Relaxed point defects in Ag2O3 (Fdd2)

Each is one defect in a periodic cell, named by the atoms that it adds and removes. Nearby atoms may have rearranged, and its site needn't be the most stable one. Unless it was free, the lattice is the bulk crystal's, which may come from another functional.

One O vacancy (Ag32O47, charge -2), relaxed in r2SCAN:
79
Lattice="10.4936 0 0 5.2468 -6.45 7.3935 5.2468 -6.45 -7.3935" pbc="T T T"
Ag 11.898 -7.063 -6.491
Ag 9.093 -5.836 -6.49
O 8.029 -7.51 -6.061
O 12.96 -5.388 -6.061
O 10.497 -6.45 -5.251
Ag 6.643 -7.058 -4.626
Ag 14.346 -5.841 -4.627
O 13.289 -7.497 -4.187
O 7.699 -5.403 -4.186
Ag 14.514 -9.051 -3.711
Ag 6.474 -3.849 -3.711
O 5.247 -6.45 -3.373
O 10.692 -8.596 -3.272
O 10.296 -4.303 -3.272
Ag 11.889 -7.038 -2.777
Ag 9.1 -5.861 -2.776
O 13.145 -9.669 -2.444
O 7.844 -3.231 -2.445
O 8.047 -7.522 -2.33
O 12.943 -5.378 -2.331
Ag 16.986 -10.296 -1.874
Ag 9.292 -9.076 -1.855
Ag 11.697 -3.824 -1.855
Ag 4.003 -2.602 -1.875
O 10.495 -6.449 -1.525
O 10.424 -10.681 -1.396
O 15.941 -8.62 -1.414
O 5.048 -4.278 -1.414
O 10.567 -2.219 -1.394
Ag 6.637 -7.058 -0.927
Ag 14.352 -5.842 -0.928
O 18.41 -9.767 -0.621
O 2.579 -3.131 -0.622
O 13.299 -7.493 -0.474
O 7.689 -5.407 -0.473
O 12.834 -11.855 -0.387
O 8.156 -1.044 -0.391
Ag 11.785 -10.198 0.01
Ag 14.532 -9.048 0.014
Ag 6.456 -3.851 0.014
Ag 9.204 -2.701 0.009
O 5.247 -6.45 0.324
O 15.568 -10.725 0.413
O 5.422 -2.173 0.413
O 10.675 -8.565 0.456
O 10.313 -4.335 0.456
Ag 11.89 -7.021 0.941
Ag 9.099 -5.879 0.943
O 13.171 -9.628 1.307
O 7.818 -3.27 1.306
O 8.033 -7.535 1.383
O 12.955 -5.364 1.381
Ag 16.978 -10.29 1.83
Ag 9.262 -9.084 1.836
Ag 11.726 -3.816 1.836
Ag 4.011 -2.609 1.829
O 10.331 -10.766 2.228
O 10.495 -6.449 2.201
O 10.657 -2.133 2.228
O 15.913 -8.634 2.303
O 5.076 -4.264 2.302
Ag 6.631 -7.077 2.818
Ag 14.358 -5.822 2.815
O 18.371 -9.715 3.086
O 2.618 -3.184 3.084
O 13.305 -7.502 3.219
O 7.684 -5.397 3.22
Ag 14.486 -9.086 3.694
Ag 6.502 -3.813 3.695
O 10.674 -8.638 4.112
O 5.246 -6.45 4.081
O 10.314 -4.261 4.114
Ag 11.87 -7.058 4.601
Ag 9.119 -5.841 4.602
O 8.105 -7.497 4.975
O 12.884 -5.4 4.972
O 10.495 -6.449 5.864
Ag 6.487 -7.064 6.502
Ag 14.505 -5.838 6.491

One O vacancy (Ag32O47, charge +1, atomic moments summing to 0.9 μB), relaxed in r2SCAN:
79
Lattice="10.4936 0 0 5.2468 -6.45 7.3935 5.2468 -6.45 -7.3935" pbc="T T T"
O 5.319 -6.28 -7.089
Ag 11.94 -7.038 -6.458
Ag 9.19 -5.89 -6.508
O 12.979 -5.353 -6.078
O 8.098 -7.519 -6.042
O 10.553 -6.426 -5.214
Ag 14.394 -5.787 -4.669
Ag 6.691 -7.059 -4.621
O 13.33 -7.446 -4.198
O 7.768 -5.377 -4.198
Ag 14.509 -9.051 -3.761
Ag 6.528 -3.869 -3.681
O 5.289 -6.39 -3.415
O 10.681 -8.601 -3.26
O 10.345 -4.282 -3.239
Ag 11.903 -7.044 -2.78
Ag 9.148 -5.854 -2.761
O 13.147 -9.643 -2.493
O 8.052 -7.485 -2.351
O 7.878 -3.209 -2.414
O 12.955 -5.371 -2.349
Ag 16.939 -10.292 -1.904
Ag 9.227 -9.077 -1.893
Ag 11.748 -3.826 -1.836
Ag 4.014 -2.624 -1.765
O 10.231 -10.7 -1.48
O 10.513 -6.516 -1.49
O 15.905 -8.639 -1.445
O 5.085 -4.259 -1.36
O 10.69 -2.153 -1.416
Ag 14.384 -5.836 -0.96
Ag 6.631 -7.064 -0.947
O 18.316 -9.686 -0.664
O 13.358 -7.499 -0.623
O 13.039 -11.85 -0.535
O 7.681 -5.377 -0.519
O 13.111 -3.237 -0.542
O 8.098 -1.042 -0.475
Ag 14.418 -9.118 -0.108
Ag 6.506 -3.819 0.031
Ag 9.283 -2.626 -0.011
O 15.739 -6.476 0.308
O 10.324 -4.318 0.414
O 15.535 -10.707 0.456
O 5.472 -2.158 0.478
Ag 11.613 -11.005 0.653
Ag 12.037 -7.257 0.893
Ag 9.09 -5.882 0.851
O 12.7 -9.384 1.003
O 7.927 -7.505 1.309
O 7.92 -3.24 1.256
O 12.887 -5.379 1.364
Ag 17.031 -10.234 1.812
Ag 11.723 -3.816 1.816
Ag 4.032 -2.629 1.856
O 10.427 -6.828 2.074
O 10.392 -10.639 2.232
O 10.687 -2.131 2.236
O 15.898 -8.62 2.276
O 5.052 -4.292 2.314
Ag 9.253 -8.413 2.533
Ag 6.532 -6.997 2.714
Ag 14.301 -5.833 2.771
O 18.438 -9.771 3.123
O 13.101 -3.21 3.076
O 13.284 -7.533 3.201
O 7.647 -5.383 3.196
Ag 14.521 -9.073 3.717
Ag 6.467 -3.82 3.722
O 15.682 -6.458 4.022
O 10.64 -8.687 4.133
O 10.285 -4.302 4.059
Ag 11.867 -7.07 4.592
Ag 9.067 -5.836 4.597
O 8.049 -7.548 5.031
O 12.903 -5.41 5.012
O 10.47 -6.461 5.826
Ag 6.676 -7.057 6.414
Ag 14.335 -5.795 6.403

One O vacancy (Ag64O95, charge -1, atomic moments summing to 0.9 μB), relaxed in r2SCAN:
159
Lattice="0 12.9 -3.6968 10.4936 6.45 5.5452 10.4936 -6.45 -5.5452" pbc="T T T"
O 10.49 6.525 -8.907
O 10.491 -0.085 -7.021
O 10.698 4.302 -6.945
O 10.326 8.783 -6.925
Ag 11.894 5.882 -6.492
Ag 9.128 7.132 -6.507
O 13.142 3.213 -6.138
O 12.968 7.543 -6.075
O 7.786 9.478 -6.143
O 8.089 5.435 -6.044
Ag 9.271 3.83 -5.562
Ag 14.514 10.287 -5.563
Ag 11.657 -3.69 -5.51
Ag 11.765 9.089 -5.536
Ag 3.98 10.273 -5.544
O 10.52 6.536 -5.254
O 10.306 2.127 -5.142
O 5.052 8.619 -5.109
O 15.585 8.631 -5.124
O 10.693 10.726 -5.038
Ag 11.981 -0.901 -4.838
Ag 9.05 0.534 -4.698
Ag 6.647 5.866 -4.644
Ag 3.846 7.057 -4.631
Ag 14.364 7.071 -4.649
O 13.137 -3.043 -4.317
O 7.86 3.229 -4.335
O 2.602 9.675 -4.281
O 13.163 9.669 -4.282
O 7.861 -1.062 -4.171
O 12.863 1.009 -4.194
O 13.302 5.41 -4.224
O 7.697 7.518 -4.171
O 8.047 11.823 -4.189
O 18.555 11.844 -4.184
Ag 11.728 2.605 -3.765
O 10.365 -0.699 -3.714
Ag 3.998 3.832 -3.702
Ag 14.498 3.83 -3.746
Ag 6.473 9.078 -3.704
Ag 16.981 9.085 -3.696
Ag 19.757 10.283 -3.68
Ag 9.261 10.282 -3.649
O 5.246 6.456 -3.394
O 15.742 6.467 -3.386
O 10.483 12.921 -3.381
Ag 9.172 -2.357 -3.346
O 5.045 2.159 -3.264
O 15.532 2.156 -3.309
O 10.677 4.282 -3.327
O 5.423 10.745 -3.27
O 15.92 10.745 -3.271
O 10.305 8.615 -3.231
Ag 6.52 -0.579 -2.774
Ag 3.807 0.614 -2.758
Ag 14.304 0.598 -2.824
Ag 11.884 5.847 -2.816
Ag 9.11 7.041 -2.779
Ag 6.638 12.297 -2.776
Ag 17.134 12.306 -2.789
Ag 3.868 13.477 -2.793
Ag 14.341 13.515 -2.808
Ag 19.603 7.058 -2.732
O 2.607 3.198 -2.456
O 13.105 3.224 -2.51
O 7.67 1.027 -2.361
O 8.07 5.372 -2.363
O 12.922 7.521 -2.361
O 7.847 9.676 -2.434
O 18.361 9.688 -2.434
O 18.175 13.973 -2.386
O 13.269 -1.065 -2.342
O 18.51 5.415 -2.338
O 2.436 7.511 -2.343
O 2.798 11.826 -2.344
O 13.29 11.86 -2.343
O 7.693 13.958 -2.325
Ag 6.499 2.608 -1.892
Ag 16.927 2.626 -1.88
Ag 9.28 3.801 -1.913
Ag 19.697 3.845 -1.859
Ag 14.498 10.29 -1.871
Ag 1.248 9.079 -1.837
Ag 11.724 9.079 -1.847
Ag 4.023 10.29 -1.847
O 15.708 0.002 -1.572
O 15.737 12.929 -1.558
O 5.173 0.02 -1.48
O 10.323 2.117 -1.482
O 5.478 4.264 -1.458
O 15.87 4.295 -1.452
O 10.504 6.42 -1.547
O 5.253 12.89 -1.525
O 5.092 8.647 -1.411
O 15.534 8.625 -1.429
O 10.677 10.744 -1.401
O 10.312 15.075 -1.411
Ag 17.072 5.868 -0.961
Ag 3.903 7.064 -0.978
Ag 11.881 -0.589 -0.924
Ag 9.085 0.592 -0.94
Ag 19.578 0.633 -0.924
Ag 6.67 5.837 -0.949
Ag 14.314 7.065 -0.943
Ag 11.885 12.315 -0.927
Ag 9.107 13.512 -0.918
O 7.906 3.191 -0.655
O 2.946 5.346 -0.707
O 18.291 3.26 -0.619
O 13.12 9.686 -0.613
O 7.869 16.132 -0.604
O 2.476 1.029 -0.473
O 12.93 1.077 -0.516
O 13.255 5.399 -0.518
O 7.703 7.514 -0.495
O 18.108 7.543 -0.538
O 8.06 11.849 -0.475
O 12.93 13.982 -0.488
Ag 4.076 3.809 -0.067
Ag 11.704 2.622 -0.04
Ag 14.467 3.838 -0.045
Ag 6.496 9.083 -0.001
Ag 16.947 9.103 -0.032
Ag 9.267 10.283 0.006
Ag 11.71 15.537 0.008
O 15.687 6.449 0.306
O 5.276 6.453 0.283
O 10.5 12.913 0.331
O 15.529 2.179 0.365
O 10.646 4.28 0.409
O 10.306 8.608 0.433
O 5.447 10.751 0.428
O 15.908 10.762 0.433
O 5.072 2.148 0.457
O 10.658 17.198 0.46
Ag 11.859 5.843 0.907
Ag 9.097 7.047 0.918
Ag 6.649 12.316 0.924
O 13.082 3.24 1.213
O 8.04 5.386 1.349
O 7.881 9.681 1.256
O 13.278 11.846 1.349
O 12.912 7.505 1.352
O 7.706 13.978 1.38
Ag 16.926 2.612 1.787
Ag 9.251 3.826 1.834
Ag 6.478 2.618 1.853
Ag 11.704 9.061 1.851
O 10.48 6.439 2.171
O 5.424 4.29 2.261
O 15.856 4.278 2.276
O 10.654 10.728 2.291
O 10.323 15.067 2.321
Ag 6.623 5.855 2.751
Ag 11.874 12.291 2.765
O 13.261 5.386 3.217
O 7.667 7.519 3.206
O 10.246 8.682 4.157
Ag 11.879 5.866 4.642
